Relaxed surfaces of KPbVO4 (Pnma)

Miller indices refer to the conventional cell with roughly a = 7.7 Å, b = 5.8 Å, c = 10.1 Å. A slab's termination, or an adsorbate's site, needn't be the most stable one. Unless it was free, the lattice is the bulk crystal's, which may come from another functional.

A (100) slab (8 K, 32 O, 8 Pb and 8 V atoms), relaxed in PBEsol with the first 24 atoms held:
56
Lattice="5.7352 0 0 0 10.0638 0 0 0 30.7636" pbc="T T F"
O 2.899 3.589 12.748
O 5.704 3.589 12.748
K 1.434 5.974 12.943
O 4.301 5.977 13.246
V 1.434 9.28 13.45
V 4.301 4.248 13.479
O 1.434 0.945 13.682
K 4.301 0.942 13.985
O 0.031 8.621 14.181
O 2.837 8.621 14.181
O 4.301 3.909 15.125
Pb 4.301 7.201 15.313
Pb 1.434 2.863 15.45
O 1.434 6.155 15.639
O 2.899 1.443 16.583
O 5.704 1.443 16.583
K 1.434 9.122 16.778
O 4.301 9.118 17.081
V 4.301 0.783 17.314
V 1.434 5.815 17.285
O 1.434 4.086 17.517
K 4.301 4.09 17.821
O 0.031 6.475 18.016
O 2.837 6.475 18.016
Pb 1.434 2.776 7.804
O 1.434 6.434 8.126
O 2.88 1.453 8.783
O 5.723 1.453 8.783
K 1.434 9.02 8.975
O 4.301 9.187 9.425
V 4.301 0.816 9.542
O 1.434 4.025 9.616
V 1.434 5.82 9.641
K 4.301 4.112 10.281
O 0.047 6.342 10.506
O 2.821 6.342 10.506
O 4.301 1.266 11.164
Pb 4.301 7.842 11.41
Pb 1.434 2.143 11.647
O 1.434 8.976 11.799
O 4.301 1.088 18.964
Pb 4.301 7.92 19.117
Pb 1.434 2.222 19.353
O 1.434 8.798 19.6
O 2.914 3.722 20.258
O 5.689 3.722 20.258
K 1.434 5.952 20.482
V 4.301 4.243 21.123
O 4.301 6.039 21.148
V 1.434 9.248 21.221
O 1.434 0.877 21.339
K 4.301 1.044 21.789
O 0.012 8.611 21.98
O 2.856 8.611 21.98
O 4.301 3.629 22.638
Pb 4.301 7.288 22.96

A (001) slab (8 K, 32 O, 8 Pb and 8 V atoms), relaxed in PBEsol with the first 30 atoms held:
56
Lattice="5.7352 0 0 0 7.6703 0 0 0 34.9944" pbc="T T F"
Pb 4.301 3.767 12.119
Pb 4.301 7.602 12.812
O 0.031 2.634 13.538
O 2.837 2.634 13.538
O 1.434 0.257 13.858
K 1.434 5.232 14.039
O 4.301 5.535 14.036
V 1.434 1.903 14.198
V 4.301 5.767 15.765
O 1.434 2.136 15.927
K 4.301 2.439 15.923
O 4.301 7.413 16.104
O 2.899 5.036 16.424
O 5.704 5.036 16.424
Pb 1.434 0.069 17.151
Pb 1.434 3.904 17.844
O 2.899 1.201 18.57
O 5.704 1.201 18.57
O 4.301 3.578 18.89
O 1.434 5.971 19.068
K 4.301 6.274 19.071
V 4.301 1.932 19.23
V 1.434 5.738 20.797
K 1.434 1.396 20.955
O 4.301 1.7 20.959
O 1.434 4.092 21.136
O 0.031 6.469 21.456
O 2.837 6.469 21.456
Pb 4.301 3.767 22.182
Pb 4.301 7.602 22.876
Pb 1.434 3.548 8.264
O 2.877 1.77 8.443
O 5.726 1.77 8.443
K 4.301 6.666 9.032
O 1.434 6.231 9.105
V 4.301 2.325 9.208
O 4.301 4.007 9.209
O 1.434 3.917 10.564
V 1.434 5.671 10.673
K 1.434 1.199 10.806
O 4.301 1.689 10.843
O 0.038 6.284 11.482
O 2.829 6.284 11.482
O 0.038 2.449 23.512
O 2.829 2.449 23.512
K 1.434 5.034 24.188
O 4.301 5.524 24.151
V 1.434 1.835 24.322
O 1.434 0.082 24.431
O 4.301 0.172 25.786
V 4.301 6.16 25.787
O 1.434 2.396 25.89
K 4.301 2.831 25.963
O 2.877 5.605 26.551
O 5.726 5.605 26.551
Pb 1.434 7.383 26.731

A (011) slab (12 K, 48 O, 12 Pb and 12 V atoms), relaxed in PBEsol with the first 32 atoms held:
84
Lattice="7.6703 0 0 0 11.5832 0 0 0 30.1653" pbc="T T F"
Pb 3.767 2.595 12.42
Pb 0.069 8.386 12.42
Pb 7.602 3.197 12.763
Pb 3.904 8.989 12.763
O 6.469 1.238 13.332
O 5.036 7.03 13.332
O 5.535 4.26 13.369
O 5.971 10.052 13.369
V 5.767 5.762 14.225
V 5.738 11.554 14.225
K 1.396 0.108 14.303
K 2.439 5.9 14.303
O 4.092 0.266 14.393
O 2.634 3.103 14.395
O 7.413 6.057 14.393
O 1.201 8.895 14.395
O 0.257 2.686 15.772
O 5.036 5.641 15.77
O 3.578 8.478 15.772
O 6.469 11.432 15.77
K 5.232 2.844 15.862
V 1.903 2.981 15.94
K 6.274 8.635 15.862
V 1.932 8.773 15.94
O 2.634 1.714 16.833
O 2.136 4.483 16.796
O 1.201 7.505 16.833
O 1.7 10.275 16.796
Pb 0.069 5.547 17.402
Pb 3.767 11.338 17.402
Pb 7.602 0.357 17.746
Pb 3.904 6.149 17.746
Pb 4.01 0.227 8.331
O 6.728 3.945 8.305
Pb 7.496 6.019 8.331
O 4.778 9.736 8.305
O 6.001 1.202 8.517
O 5.504 6.994 8.517
V 5.909 2.752 9.26
K 1.607 2.933 9.295
V 5.596 8.544 9.26
K 2.228 8.725 9.295
O 1.489 0.189 9.419
O 2.346 5.981 9.419
O 4.291 3.08 9.592
O 7.214 8.872 9.592
O 6.754 2.619 10.742
O 7.646 5.735 10.669
O 4.751 8.41 10.742
O 3.86 11.527 10.669
K 4.888 5.656 10.805
K 6.617 11.448 10.805
V 2.148 0.025 10.942
V 1.687 5.816 10.942
O 2.331 4.418 11.718
O 1.504 10.21 11.718
O 1.766 1.432 11.882
O 2.069 7.224 11.882
O 5.601 1.52 18.283
O 5.904 7.312 18.283
O 5.339 4.326 18.447
O 6.166 10.117 18.447
V 5.984 2.927 19.223
V 5.522 8.719 19.223
O 2.919 0.333 19.424
K 2.782 3.088 19.361
O 0.916 6.125 19.424
K 1.053 8.879 19.361
O 0.025 3.009 19.496
O 3.81 8.8 19.496
O 3.379 5.663 20.574
O 0.456 11.455 20.574
O 5.324 2.763 20.746
O 6.181 8.554 20.746
K 5.442 0.019 20.87
V 2.074 0.2 20.905
K 6.063 5.81 20.87
V 1.761 5.992 20.905
O 2.166 1.75 21.648
O 1.669 7.542 21.648
Pb 0.175 2.725 21.835
Pb 3.661 8.517 21.835
O 0.943 4.799 21.86
O 2.893 10.591 21.86

A (111) slab (12 K, 48 O, 12 Pb and 12 V atoms), relaxed in PBEsol with the first 32 atoms held:
84
Lattice="9.5774 0 0 3.4343 11.0624 0 0 0 27.9399" pbc="T T F"
O 10.351 2.575 11.803
K 12.752 11.03 11.774
K 3.694 1.94 11.988
O 6.095 10.394 11.959
Pb 9.137 9.549 12.062
O 2.782 4.922 12.599
K 6.246 7.212 12.556
O 5.525 4.507 12.739
O 9.166 7.488 13.157
O 5.853 1.434 13.532
O 8.726 4.725 13.459
V 4.1 4.822 13.637
O 10.792 10.148 13.696
V 5.84 10.346 13.653
O 8.597 1.601 13.937
Pb 2.631 7.964 13.863
O 4.415 9.462 14.003
Pb 10.381 3.098 14.077
O 2.22 0.914 14.244
V 7.171 0.716 14.287
V 8.912 6.24 14.303
O 7.158 9.628 14.408
O 4.286 6.337 14.481
O 3.845 3.574 14.783
O 7.486 6.555 15.201
O 10.23 6.14 15.341
K 6.766 3.85 15.384
Pb 3.875 1.514 15.878
O 6.917 0.668 15.981
K 9.318 9.122 15.952
O 2.661 8.487 16.137
K 0.26 0.033 16.166
O 6.278 1.306 7.759
K 7.16 3.972 7.782
Pb 8.747 0.594 8.289
O 8.455 6.385 8.344
K 9.459 8.828 8.383
O 12.201 9.38 8.637
O 5.752 6.224 8.828
V 5.887 1.208 9.392
O 9.108 3.106 9.371
O 2.586 6.657 9.446
V 7.278 6.568 9.504
O 1.092 0.895 9.601
O 4.636 0.088 9.742
O 2.334 3.492 9.69
Pb 5.964 9.875 9.739
O 5.59 2.796 10.035
V 2.702 8.274 9.96
O 7.367 0.639 10.127
V 0.969 2.572 10.092
Pb 4.073 5.037 10.159
O 7.473 8.17 10.223
O 7.515 5.434 10.78
O 4.124 8.503 10.866
K 10.172 5.78 11.028
O 10.893 8.559 10.957
Pb 7.345 3.361 11.658
Pb 5.667 7.701 16.282
K 2.839 5.282 16.912
O 2.118 2.503 16.983
O 8.887 2.559 17.073
O 5.497 5.629 17.16
O 5.538 2.892 17.717
Pb 8.939 6.026 17.781
V 12.043 8.49 17.848
O 5.645 10.423 17.813
O 7.421 8.266 17.905
V 10.309 2.788 17.98
Pb 7.047 1.187 18.201
O 8.375 10.975 18.198
O 10.678 7.571 18.25
O 11.919 10.167 18.339
V 5.734 4.494 18.435
O 10.426 4.405 18.494
V 7.125 9.855 18.548
O 3.903 7.957 18.569
O 7.26 4.839 19.112
O 0.811 1.682 19.303
K 3.553 2.234 19.556
O 4.556 4.678 19.596
Pb 4.265 10.468 19.651
K 5.851 7.091 20.158
O 6.734 9.756 20.181
